Relaxed structures from a DFT study of the reaction Al(CH3CH(CH2)CH3)3* → Al(CH3CH(CH2)CH3)2* + CH3CH(CH2)CH3* on Al-terminated θ-CuAl2(001) precovered with 2.7 CH3CH(CH2)CH3 per nm²

They can include metastable forms and reference structures, such as a clean host or a free molecule. Learned potentials proposed many of the starting structures, and made any amorphous part.

A slab (Al80C20Cu30H45), relaxed in rev-vdW-DF2 with the first 60 atoms held:
175
Lattice="13.5152 0 0 0 13.5152 0 0 0 27.5" pbc="T T F"
Al 2.275 0.068 6
Al 5.474 0.428 6
Al 13.447 2.275 6
Al 3.131 2.635 6
Al 7.681 2.771 6
Al 10.88 3.131 6
Al 5.338 4.978 6
Al 8.537 5.338 6
Al 13.087 5.474 6
Al 2.771 5.834 6
Al 10.744 7.681 6
Al 0.428 8.041 6
Al 4.978 8.177 6
Al 8.177 8.537 6
Al 2.635 10.384 6
Al 5.834 10.744 6
Al 10.384 10.88 6
Al 0.068 11.24 6
Al 8.041 13.087 6
Al 11.24 13.447 6
Cu 0 0 7.218
Cu 9.461 1.352 7.218
Cu 5.406 2.703 7.218
Cu 1.352 4.055 7.218
Cu 10.812 5.406 7.218
Cu 6.758 6.758 7.218
Cu 2.703 8.109 7.218
Cu 12.164 9.461 7.218
Cu 8.109 10.812 7.218
Cu 4.055 12.164 7.218
Al 3.987 0.924 8.435
Al 7.186 1.284 8.435
Al 11.736 1.419 8.435
Al 1.419 1.779 8.435
Al 9.393 3.627 8.435
Al 12.591 3.987 8.435
Al 3.627 4.122 8.435
Al 6.826 4.482 8.435
Al 1.284 6.33 8.435
Al 4.482 6.69 8.435
Al 9.033 6.826 8.435
Al 12.232 7.186 8.435
Al 6.69 9.033 8.435
Al 9.889 9.393 8.435
Al 0.924 9.529 8.435
Al 4.122 9.889 8.435
Al 12.096 11.736 8.435
Al 1.779 12.096 8.435
Al 6.33 12.232 8.435
Al 9.529 12.591 8.435
Cu 0 0 9.653
Cu 9.461 1.352 9.653
Cu 5.406 2.703 9.653
Cu 1.352 4.055 9.653
Cu 10.812 5.406 9.653
Cu 6.758 6.758 9.653
Cu 2.703 8.109 9.653
Cu 12.164 9.461 9.653
Cu 8.109 10.812 9.653
Cu 4.055 12.164 9.653
Al 2.266 0.101 10.763
Al 5.489 0.429 10.837
Al 3.106 2.623 10.79
Al 7.672 2.804 10.763
Al 10.895 3.132 10.836
Al 8.512 5.326 10.79
Al 13.078 5.507 10.763
Al 2.786 5.835 10.837
Al 0.402 8.029 10.79
Al 4.969 8.21 10.763
Al 8.192 8.538 10.837
Al 5.809 10.732 10.79
Al 10.375 10.913 10.763
Al 0.082 11.241 10.837
Al 11.215 13.435 10.79
Al 13.482 2.268 10.893
Al 5.373 4.971 10.892
Al 10.779 7.674 10.893
Al 2.67 10.377 10.893
Al 8.076 13.081 10.892
Cu 13.492 0.027 12.15
Cu 9.449 1.338 12.141
Cu 5.383 2.731 12.15
Cu 1.34 4.041 12.142
Cu 6.746 6.744 12.141
Cu 2.68 8.136 12.149
Cu 12.152 9.448 12.141
Cu 8.086 10.84 12.15
Cu 4.043 12.15 12.141
Cu 10.789 5.434 12.15
Al 3.699 0.999 12.982
Al 9.105 3.702 12.982
Al 0.996 6.405 12.982
Al 6.402 9.108 12.982
Al 11.807 11.812 12.982
Al 7.15 1.305 13.053
Al 11.71 1.498 13.06
Al 12.556 4.006 13.053
Al 3.601 4.202 13.06
Al 4.447 6.71 13.053
Al 9.007 6.904 13.06
Al 9.853 9.413 13.053
Al 0.898 9.607 13.06
Al 1.744 12.115 13.053
Al 6.304 12.312 13.06
Al 1.133 1.866 13.587
Al 6.538 4.57 13.587
Al 11.946 7.274 13.587
Al 3.836 9.975 13.587
Al 9.241 12.68 13.588
H 12.657 0.157 15.586
H 6.964 2.165 15.63
C 1.053 2.268 15.575
H 4.529 2.884 15.588
H 12.43 4.885 15.628
C 6.467 4.973 15.574
H 9.975 5.548 15.587
H 4.3 7.579 15.629
C 11.864 7.678 15.574
H 1.851 8.26 15.587
H 9.694 10.283 15.628
C 3.757 10.377 15.575
H 7.249 10.974 15.587
H 1.588 12.983 15.628
C 9.162 13.084 15.575
H 8.468 0.417 15.702
H 0.357 3.115 15.702
H 5.784 5.83 15.702
H 11.158 8.517 15.702
H 3.059 11.223 15.702
H 2.062 2.682 15.766
H 7.482 5.371 15.764
H 12.868 8.104 15.764
H 4.765 10.794 15.765
H 10.172 13.496 15.766
C 12.814 0.699 16.537
C 4.692 3.428 16.537
C 10.128 6.091 16.538
C 2.007 8.804 16.538
C 7.406 11.517 16.537
C 1.719 0.025 16.576
H 2.768 0.36 16.62
C 0.741 1.198 16.633
H 12.095 1.533 16.574
C 7.103 2.723 16.577
H 8.156 3.044 16.62
C 6.14 3.908 16.633
H 3.983 4.271 16.571
C 12.555 5.444 16.576
H 0.085 5.79 16.619
C 11.565 6.606 16.633
H 9.399 6.917 16.577
C 4.429 8.137 16.577
H 5.477 8.475 16.621
C 3.448 9.307 16.633
H 1.286 9.636 16.574
C 9.825 10.841 16.576
H 10.874 11.174 16.62
C 8.849 12.015 16.633
H 6.688 12.352 16.572
H 12.572 0.003 17.357
H 6.923 2.012 17.4
H 4.439 2.737 17.358
H 12.392 4.728 17.397
H 9.894 5.391 17.357
H 4.259 7.423 17.398
H 1.767 8.108 17.358
H 9.653 10.127 17.398
H 7.162 10.822 17.357
H 1.548 12.827 17.398
H 0.857 1.673 17.628
H 6.262 4.383 17.628
H 11.676 7.082 17.629
H 3.563 9.783 17.628
H 8.965 12.49 17.629

A slab (Al80C20Cu30H45), relaxed in rev-vdW-DF2 with the first 60 atoms held:
175
Lattice="13.5152 0 0 0 13.5152 0 0 0 27.5" pbc="T T F"
Al 2.275 0.068 6
Al 5.474 0.428 6
Al 13.447 2.275 6
Al 3.131 2.635 6
Al 7.681 2.771 6
Al 10.88 3.131 6
Al 5.338 4.978 6
Al 8.537 5.338 6
Al 13.087 5.474 6
Al 2.771 5.834 6
Al 10.744 7.681 6
Al 0.428 8.041 6
Al 4.978 8.177 6
Al 8.177 8.537 6
Al 2.635 10.384 6
Al 5.834 10.744 6
Al 10.384 10.88 6
Al 0.068 11.24 6
Al 8.041 13.087 6
Al 11.24 13.447 6
Cu 0 0 7.218
Cu 9.461 1.352 7.218
Cu 5.406 2.703 7.218
Cu 1.352 4.055 7.218
Cu 10.812 5.406 7.218
Cu 6.758 6.758 7.218
Cu 2.703 8.109 7.218
Cu 12.164 9.461 7.218
Cu 8.109 10.812 7.218
Cu 4.055 12.164 7.218
Al 3.987 0.924 8.435
Al 7.186 1.284 8.435
Al 11.736 1.419 8.435
Al 1.419 1.779 8.435
Al 9.393 3.627 8.435
Al 12.591 3.987 8.435
Al 3.627 4.122 8.435
Al 6.826 4.482 8.435
Al 1.284 6.33 8.435
Al 4.482 6.69 8.435
Al 9.033 6.826 8.435
Al 12.232 7.186 8.435
Al 6.69 9.033 8.435
Al 9.889 9.393 8.435
Al 0.924 9.529 8.435
Al 4.122 9.889 8.435
Al 12.096 11.736 8.435
Al 1.779 12.096 8.435
Al 6.33 12.232 8.435
Al 9.529 12.591 8.435
Cu 0 0 9.653
Cu 9.461 1.352 9.653
Cu 5.406 2.703 9.653
Cu 1.352 4.055 9.653
Cu 10.812 5.406 9.653
Cu 6.758 6.758 9.653
Cu 2.703 8.109 9.653
Cu 12.164 9.461 9.653
Cu 8.109 10.812 9.653
Cu 4.055 12.164 9.653
Al 5.505 0.438 10.773
Al 13.426 2.303 10.774
Al 3.126 2.615 10.836
Al 10.904 3.142 10.777
Al 5.325 5.004 10.778
Al 8.535 5.319 10.84
Al 2.8 5.85 10.768
Al 10.729 7.706 10.787
Al 0.432 8.026 10.844
Al 8.206 8.547 10.769
Al 2.624 10.412 10.789
Al 5.836 10.732 10.849
Al 0.101 11.248 10.759
Al 8.03 13.111 10.786
Al 11.236 13.43 10.836
Al 2.266 0.031 10.89
Al 7.672 2.731 10.902
Al 13.08 5.443 10.895
Al 4.97 8.146 10.888
Al 10.376 10.842 10.891
Cu 0.019 0.014 12.135
Cu 5.427 2.719 12.149
Cu 1.349 4.072 12.135
Cu 10.837 5.423 12.145
Cu 6.746 6.77 12.14
Cu 2.723 8.135 12.147
Cu 12.156 9.467 12.132
Cu 4.048 12.185 12.146
Cu 9.448 1.363 12.151
Cu 8.136 10.826 12.155
Al 11.822 1.696 12.987
Al 3.72 4.422 12.968
Al 9.116 7.112 12.987
Al 1 9.832 12.988
Al 12.113 11.76 13.046
Al 6.422 12.53 12.987
Al 3.969 0.973 13.053
Al 1.446 1.808 13.056
Al 9.4 3.668 13.069
Al 6.879 4.511 13.067
Al 1.312 6.361 13.082
Al 12.309 7.208 13.058
Al 6.708 9.062 13.069
Al 4.189 9.923 13.065
Al 9.605 12.61 13.058
Al 7.269 1.574 13.601
Al 12.708 4.246 13.56
Al 4.571 7.017 13.583
Al 9.996 9.676 13.585
Al 1.867 12.389 13.58
H 2.429 8.575 15.342
H 1.612 3.202 15.449
H 12.879 13.097 15.407
H 5.253 3.319 15.525
H 4.927 0.767 15.584
C 7.627 1.73 15.595
C 12.709 4.59 15.552
C 4.767 7.037 15.594
C 10.435 9.752 15.568
H 8.376 11.74 15.567
C 2.106 12.571 15.579
H 8.356 2.549 15.736
H 11.99 5.418 15.705
H 1.08 5.647 15.656
H 7.617 9.303 15.67
H 11.322 10.403 15.677
H 2.344 0.102 15.845
H 8.181 0.796 15.809
H 5.848 6.864 15.768
H 10.796 8.722 15.766
H 3.029 11.991 15.78
H 4.261 6.111 15.937
H 12.245 3.7 16.021
H 4.757 9.142 16.082
H 0.658 11.061 16.138
C 0.512 4.909 16.271
C 1.395 3.67 16.425
C 2.764 8.381 16.375
C 13.27 12.992 16.434
C 5.474 0.747 16.547
C 5.785 3.243 16.491
H 6.502 4.078 16.548
C 4.283 8.21 16.456
C 8.942 11.589 16.504
C 0.974 12.067 16.487
H 9.802 12.279 16.497
C 6.488 1.889 16.616
C 8.182 9.197 16.617
C 9.391 10.132 16.629
H 5.96 13.275 16.624
H 2.259 7.463 16.721
H 8.479 8.141 16.709
H 0.026 0.489 16.781
H 2.361 3.916 16.895
H 2.414 9.213 17.004
H 0.893 2.915 17.054
H 12.452 12.621 17.072
H 4.72 0.824 17.346
H 5.039 3.383 17.29
H 8.28 11.878 17.336
H 7.486 9.434 17.436
H 13.216 6.502 17.529
H 6.946 1.853 17.626
C 0.262 5.561 17.636
H 9.874 10.025 17.622
C 4.704 8.024 17.92
C 1.455 11.929 17.938
H 5.791 7.89 18.011
H 2.332 11.268 18.008
H 1.207 5.783 18.159
H 13.187 4.886 18.277
H 4.22 7.127 18.342
H 1.749 12.915 18.336
H 4.409 8.888 18.538
H 0.665 11.522 18.589

A slab (Al80C20Cu30H45), relaxed in rev-vdW-DF2 with the first 60 atoms held:
175
Lattice="13.5152 0 0 0 13.5152 0 0 0 27.5" pbc="T T F"
Al 2.275 0.068 6
Al 5.474 0.428 6
Al 13.447 2.275 6
Al 3.131 2.635 6
Al 7.681 2.771 6
Al 10.88 3.131 6
Al 5.338 4.978 6
Al 8.537 5.338 6
Al 13.087 5.474 6
Al 2.771 5.834 6
Al 10.744 7.681 6
Al 0.428 8.041 6
Al 4.978 8.177 6
Al 8.177 8.537 6
Al 2.635 10.384 6
Al 5.834 10.744 6
Al 10.384 10.88 6
Al 0.068 11.24 6
Al 8.041 13.087 6
Al 11.24 13.447 6
Cu 0 0 7.218
Cu 9.461 1.352 7.218
Cu 5.406 2.703 7.218
Cu 1.352 4.055 7.218
Cu 10.812 5.406 7.218
Cu 6.758 6.758 7.218
Cu 2.703 8.109 7.218
Cu 12.164 9.461 7.218
Cu 8.109 10.812 7.218
Cu 4.055 12.164 7.218
Al 3.987 0.924 8.435
Al 7.186 1.284 8.435
Al 11.736 1.419 8.435
Al 1.419 1.779 8.435
Al 9.393 3.627 8.435
Al 12.591 3.987 8.435
Al 3.627 4.122 8.435
Al 6.826 4.482 8.435
Al 1.284 6.33 8.435
Al 4.482 6.69 8.435
Al 9.033 6.826 8.435
Al 12.232 7.186 8.435
Al 6.69 9.033 8.435
Al 9.889 9.393 8.435
Al 0.924 9.529 8.435
Al 4.122 9.889 8.435
Al 12.096 11.736 8.435
Al 1.779 12.096 8.435
Al 6.33 12.232 8.435
Al 9.529 12.591 8.435
Cu 0 0 9.653
Cu 9.461 1.352 9.653
Cu 5.406 2.703 9.653
Cu 1.352 4.055 9.653
Cu 10.812 5.406 9.653
Cu 6.758 6.758 9.653
Cu 2.703 8.109 9.653
Cu 12.164 9.461 9.653
Cu 8.109 10.812 9.653
Cu 4.055 12.164 9.653
Al 2.268 0.1 10.767
Al 5.49 0.427 10.841
Al 3.107 2.626 10.789
Al 7.67 2.797 10.763
Al 10.898 3.123 10.838
Al 8.511 5.318 10.778
Al 13.078 5.503 10.768
Al 2.789 5.833 10.836
Al 0.401 8.026 10.774
Al 4.969 8.213 10.756
Al 8.201 8.531 10.835
Al 5.811 10.736 10.789
Al 10.374 10.906 10.772
Al 0.084 11.238 10.837
Al 11.214 13.43 10.782
Al 13.489 2.263 10.898
Al 5.372 4.971 10.889
Al 10.788 7.663 10.901
Al 2.671 10.379 10.885
Al 8.077 13.075 10.896
Cu 13.502 0.02 12.147
Cu 9.447 1.336 12.141
Cu 1.342 4.045 12.149
Cu 10.794 5.417 12.146
Cu 6.747 6.744 12.131
Cu 2.686 8.134 12.141
Cu 4.046 12.15 12.145
Cu 5.39 2.733 12.152
Cu 12.151 9.438 12.154
Cu 8.092 10.832 12.154
Al 3.701 1.009 12.981
Al 9.093 3.702 12.977
Al 12.554 3.974 13.044
Al 0.992 6.425 12.97
Al 6.393 9.107 12.968
Al 11.812 11.815 12.975
Al 7.151 1.294 13.057
Al 11.707 1.465 13.065
Al 3.607 4.207 13.061
Al 4.456 6.719 13.056
Al 9.002 6.866 13.062
Al 9.846 9.378 13.051
Al 0.9 9.584 13.053
Al 1.744 12.099 13.05
Al 6.305 12.298 13.072
Al 1.146 1.856 13.596
Al 6.535 4.589 13.586
Al 11.955 7.241 13.606
Al 3.798 9.973 13.593
Al 9.255 12.679 13.587
H 10.962 4.79 15.498
H 7.593 10.681 15.548
C 0.973 2.222 15.586
H 6.833 2.184 15.631
H 4.433 3.025 15.608
C 6.482 5.014 15.572
H 0.013 5.292 15.602
H 3.339 7.481 15.625
C 11.719 7.524 15.605
H 1.278 8.981 15.624
C 3.858 10.285 15.599
H 10.148 10.367 15.562
C 9.165 13.049 15.581
H 2.16 13.133 15.604
H 13.104 13.26 15.56
H 8.355 0.267 15.744
H 0.086 2.864 15.725
H 5.841 5.907 15.691
H 3.551 11.337 15.741
H 10.109 0.086 15.758
H 1.846 2.874 15.787
H 7.518 5.362 15.757
H 10.707 7.94 15.757
H 12.417 8.356 15.825
H 4.947 10.265 15.798
C 13.157 0.274 16.528
C 4.631 3.57 16.55
C 10.884 5.288 16.482
H 1.269 10.51 16.54
C 10.18 10.91 16.527
C 7.682 11.209 16.514
C 2.153 0.179 16.558
H 3.096 0.747 16.608
H 12.266 0.92 16.605
C 0.931 1.092 16.628
C 7.004 2.736 16.576
H 8.072 3.004 16.614
C 6.105 3.972 16.635
H 3.968 4.451 16.577
H 9.864 5.698 16.564
C 13.35 5.802 16.566
C 11.938 6.388 16.621
C 3.638 7.949 16.582
C 3.157 9.4 16.642
C 1.633 9.47 16.551
H 11.165 11.4 16.59
H 6.847 11.925 16.584
C 9.035 11.918 16.614
H 0.604 6.584 16.666
H 4.736 7.888 16.658
H 11.003 4.514 17.258
H 10.117 10.153 17.325
H 7.558 10.462 17.314
H 13.097 13.033 17.327
H 6.792 2.038 17.402
H 4.347 2.903 17.38
H 13.508 5.058 17.363
H 3.205 7.342 17.393
H 1.155 8.945 17.394
H 2.151 12.953 17.374
H 0.937 1.568 17.631
H 6.257 4.44 17.629
H 11.812 6.829 17.632
H 3.437 9.794 17.641
H 9.086 12.382 17.62

A slab (Al80C20Cu30H45), relaxed in rev-vdW-DF2 with the first 60 atoms held:
175
Lattice="13.5152 0 0 0 13.5152 0 0 0 27.5" pbc="T T F"
Al 2.275 0.068 6
Al 5.474 0.428 6
Al 13.447 2.275 6
Al 3.131 2.635 6
Al 7.681 2.771 6
Al 10.88 3.131 6
Al 5.338 4.978 6
Al 8.537 5.338 6
Al 13.087 5.474 6
Al 2.771 5.834 6
Al 10.744 7.681 6
Al 0.428 8.041 6
Al 4.978 8.177 6
Al 8.177 8.537 6
Al 2.635 10.384 6
Al 5.834 10.744 6
Al 10.384 10.88 6
Al 0.068 11.24 6
Al 8.041 13.087 6
Al 11.24 13.447 6
Cu 0 0 7.218
Cu 9.461 1.352 7.218
Cu 5.406 2.703 7.218
Cu 1.352 4.055 7.218
Cu 10.812 5.406 7.218
Cu 6.758 6.758 7.218
Cu 2.703 8.109 7.218
Cu 12.164 9.461 7.218
Cu 8.109 10.812 7.218
Cu 4.055 12.164 7.218
Al 3.987 0.924 8.435
Al 7.186 1.284 8.435
Al 11.736 1.419 8.435
Al 1.419 1.779 8.435
Al 9.393 3.627 8.435
Al 12.591 3.987 8.435
Al 3.627 4.122 8.435
Al 6.826 4.482 8.435
Al 1.284 6.33 8.435
Al 4.482 6.69 8.435
Al 9.033 6.826 8.435
Al 12.232 7.186 8.435
Al 6.69 9.033 8.435
Al 9.889 9.393 8.435
Al 0.924 9.529 8.435
Al 4.122 9.889 8.435
Al 12.096 11.736 8.435
Al 1.779 12.096 8.435
Al 6.33 12.232 8.435
Al 9.529 12.591 8.435
Cu 0 0 9.653
Cu 9.461 1.352 9.653
Cu 5.406 2.703 9.653
Cu 1.352 4.055 9.653
Cu 10.812 5.406 9.653
Cu 6.758 6.758 9.653
Cu 2.703 8.109 9.653
Cu 12.164 9.461 9.653
Cu 8.109 10.812 9.653
Cu 4.055 12.164 9.653
Al 5.504 0.438 10.774
Al 13.426 2.303 10.775
Al 3.126 2.616 10.838
Al 10.904 3.142 10.779
Al 5.324 5.004 10.778
Al 8.533 5.32 10.841
Al 2.798 5.85 10.769
Al 10.729 7.707 10.786
Al 0.431 8.025 10.844
Al 8.205 8.547 10.768
Al 2.624 10.412 10.789
Al 5.836 10.732 10.848
Al 0.101 11.248 10.759
Al 8.029 13.111 10.785
Al 11.236 13.43 10.835
Al 2.266 0.032 10.89
Al 7.67 2.732 10.902
Al 13.079 5.442 10.895
Al 4.969 8.146 10.889
Al 10.376 10.843 10.89
Cu 0.02 0.013 12.134
Cu 5.424 2.719 12.149
Cu 1.346 4.071 12.137
Cu 10.833 5.425 12.144
Cu 6.746 6.771 12.14
Cu 2.722 8.134 12.147
Cu 12.155 9.467 12.132
Cu 4.049 12.184 12.145
Cu 9.447 1.365 12.151
Cu 8.136 10.827 12.153
Al 11.821 1.689 12.988
Al 3.719 4.424 12.971
Al 9.116 7.118 12.987
Al 1 9.83 12.986
Al 12.112 11.761 13.046
Al 6.422 12.528 12.986
Al 3.968 0.972 13.054
Al 1.445 1.807 13.058
Al 9.394 3.67 13.067
Al 6.873 4.513 13.069
Al 1.307 6.36 13.082
Al 12.306 7.21 13.058
Al 6.708 9.062 13.067
Al 4.188 9.922 13.066
Al 9.605 12.611 13.056
Al 7.265 1.572 13.6
Al 12.698 4.244 13.556
Al 4.572 7.015 13.585
Al 9.997 9.683 13.588
Al 1.867 12.387 13.578
H 2.372 8.498 15.328
H 12.873 13.079 15.414
H 1.551 3.158 15.471
H 5.178 3.215 15.521
C 12.675 4.592 15.547
H 4.965 0.649 15.584
C 7.619 1.738 15.593
C 4.775 7.066 15.595
C 10.435 9.761 15.571
H 8.435 11.811 15.568
C 2.1 12.553 15.579
H 8.311 2.588 15.737
H 11.972 5.436 15.687
H 1.063 5.611 15.68
H 7.601 9.406 15.668
H 11.339 10.39 15.676
H 8.215 0.829 15.805
H 5.862 6.941 15.769
H 10.769 8.723 15.775
H 3.026 11.975 15.776
H 2.333 0.082 15.857
H 12.183 3.713 16.01
H 4.307 6.125 15.952
H 4.674 9.177 16.048
H 0.653 11.033 16.11
C 0.473 4.883 16.284
C 1.328 3.626 16.447
C 4.243 8.231 16.44
C 2.718 8.333 16.362
C 13.264 12.957 16.439
C 5.514 0.654 16.546
C 5.709 3.162 16.489
H 6.386 4.03 16.548
C 8.997 11.643 16.506
C 0.969 12.032 16.478
H 9.875 12.308 16.5
C 6.474 1.843 16.615
C 8.163 9.278 16.615
C 9.401 10.173 16.63
H 6.045 13.207 16.621
H 2.256 7.398 16.722
H 8.426 8.211 16.703
H 0.019 0.448 16.803
H 2.291 3.85 16.932
H 2.333 9.157 16.982
H 0.801 2.878 17.064
H 12.446 12.575 17.07
H 4.758 0.697 17.346
H 4.955 3.268 17.286
H 8.342 11.95 17.337
H 7.474 9.533 17.435
H 13.188 6.486 17.536
H 6.933 1.828 17.624
C 0.216 5.535 17.648
H 9.878 10.051 17.624
C 4.676 8.09 17.905
C 1.448 11.868 17.926
H 5.768 8.006 17.995
H 2.326 11.207 17.985
H 1.157 5.739 18.185
H 13.12 4.869 18.279
H 4.232 7.181 18.345
H 1.74 12.847 18.343
H 4.345 8.952 18.508
H 0.658 11.447 18.568

A slab (Al80C20Cu30H45), relaxed in rev-vdW-DF2 with the first 60 atoms held:
175
Lattice="13.5152 0 0 0 13.5152 0 0 0 27.5" pbc="T T F"
Al 2.275 0.068 6
Al 5.474 0.428 6
Al 13.447 2.275 6
Al 3.131 2.635 6
Al 7.681 2.771 6
Al 10.88 3.131 6
Al 5.338 4.978 6
Al 8.537 5.338 6
Al 13.087 5.474 6
Al 2.771 5.834 6
Al 10.744 7.681 6
Al 0.428 8.041 6
Al 4.978 8.177 6
Al 8.177 8.537 6
Al 2.635 10.384 6
Al 5.834 10.744 6
Al 10.384 10.88 6
Al 0.068 11.24 6
Al 8.041 13.087 6
Al 11.24 13.447 6
Cu 0 0 7.218
Cu 9.461 1.352 7.218
Cu 5.406 2.703 7.218
Cu 1.352 4.055 7.218
Cu 10.812 5.406 7.218
Cu 6.758 6.758 7.218
Cu 2.703 8.109 7.218
Cu 12.164 9.461 7.218
Cu 8.109 10.812 7.218
Cu 4.055 12.164 7.218
Al 3.987 0.924 8.435
Al 7.186 1.284 8.435
Al 11.736 1.419 8.435
Al 1.419 1.779 8.435
Al 9.393 3.627 8.435
Al 12.591 3.987 8.435
Al 3.627 4.122 8.435
Al 6.826 4.482 8.435
Al 1.284 6.33 8.435
Al 4.482 6.69 8.435
Al 9.033 6.826 8.435
Al 12.232 7.186 8.435
Al 6.69 9.033 8.435
Al 9.889 9.393 8.435
Al 0.924 9.529 8.435
Al 4.122 9.889 8.435
Al 12.096 11.736 8.435
Al 1.779 12.096 8.435
Al 6.33 12.232 8.435
Al 9.529 12.591 8.435
Cu 0 0 9.653
Cu 9.461 1.352 9.653
Cu 5.406 2.703 9.653
Cu 1.352 4.055 9.653
Cu 10.812 5.406 9.653
Cu 6.758 6.758 9.653
Cu 2.703 8.109 9.653
Cu 12.164 9.461 9.653
Cu 8.109 10.812 9.653
Cu 4.055 12.164 9.653
Al 2.283 0.06 10.802
Al 3.13 2.589 10.768
Al 7.691 2.778 10.787
Al 10.913 3.102 10.795
Al 5.296 4.972 10.815
Al 8.524 5.312 10.792
Al 13.077 5.518 10.775
Al 4.949 8.178 10.827
Al 8.23 8.524 10.792
Al 2.583 10.381 10.773
Al 5.813 10.712 10.783
Al 10.407 10.953 10.771
Al 0.054 11.224 10.85
Al 5.47 0.425 10.856
Al 13.436 2.254 10.853
Al 2.738 5.835 10.855
Al 10.807 7.673 10.885
Al 0.416 8.084 10.87
Al 8.079 13.082 10.876
Al 11.261 13.494 10.886
Cu 5.391 2.671 12.13
Cu 1.327 4.041 12.125
Cu 10.795 5.417 12.114
Cu 6.715 6.757 12.127
Cu 8.118 10.822 12.119
Cu 4.046 12.193 12.123
Cu 9.52 1.303 12.168
Cu 2.625 8.1 12.164
Cu 12.199 9.429 12.188
Cu 0.002 13.511 12.151
Al 7.2 1.247 13.025
Al 1.689 1.677 12.983
Al 12.514 3.849 12.997
Al 0.945 6.375 13.003
Al 8.995 6.902 13.021
Al 6.581 9.072 13.042
Al 9.885 9.401 13.036
Al 11.869 11.777 13.021
Al 1.739 11.894 12.989
Al 6.33 12.248 13.03
Al 9.366 3.604 13.052
Al 3.603 4.078 13.098
Al 6.879 4.453 13.065
Al 4.41 6.592 13.08
Al 4.064 9.887 13.083
Al 4.256 0.831 13.547
Al 11.733 1.232 13.516
Al 11.865 7.186 13.6
Al 0.833 9.344 13.562
Al 9.278 12.609 13.557
H 0.824 1.898 15.316
H 10.408 4.642 15.307
H 4.099 11.644 15.347
H 8.716 9.992 15.388
H 0.272 11.991 15.422
C 11.623 1.233 15.537
H 9.326 6.95 15.533
C 8.902 12.779 15.54
C 4.488 0.89 15.553
C 11.488 7.165 15.592
C 0.846 9.213 15.585
H 8.582 0.312 15.694
H 10.55 1.416 15.731
H 6.98 11.78 15.673
H 5.544 0.727 15.839
H 4.27 1.951 15.789
H 0.706 8.147 15.839
H 11.83 0.214 15.91
H 12.311 3.25 15.898
H 11.609 8.218 15.89
H 1.885 9.458 15.885
H 2.557 0.009 15.953
H 12.371 9.998 15.953
H 9.885 12.696 16.04
H 12.338 6.623 16.054
C 10.175 6.631 16.186
C 0.418 1.929 16.346
C 12.442 2.245 16.349
C 10.162 5.108 16.276
C 7.926 11.842 16.257
C 13.379 10.068 16.41
C 8.493 10.429 16.378
C 0.237 11.55 16.434
C 4.05 12.042 16.375
C 3.574 13.495 16.392
H 9.183 4.725 16.603
H 0.611 0.944 16.8
H 5.055 11.961 16.814
H 0.997 2.683 16.902
H 7.795 9.748 16.891
H 1.227 11.695 16.894
H 10.919 4.774 17.002
H 9.436 10.45 16.951
H 3.381 11.387 16.955
H 13.021 12.127 17.023
C 9.909 7.22 17.578
H 9.901 8.318 17.556
H 7.121 13.381 17.59
C 7.586 12.384 17.651
C 3.471 0.476 17.84
C 11.935 2.305 17.797
H 10.86 2.536 17.836
C 13.279 9.549 17.85
H 3.108 1.514 17.881
H 12.974 8.493 17.876
H 8.943 6.876 17.981
H 6.899 11.717 18.196
H 8.507 12.482 18.249
H 4.461 0.446 18.325
H 12.086 1.331 18.291
H 10.7 6.903 18.278
H 12.474 3.068 18.383
H 0.743 9.63 18.35
H 12.55 10.131 18.437
H 2.785 13.366 18.433
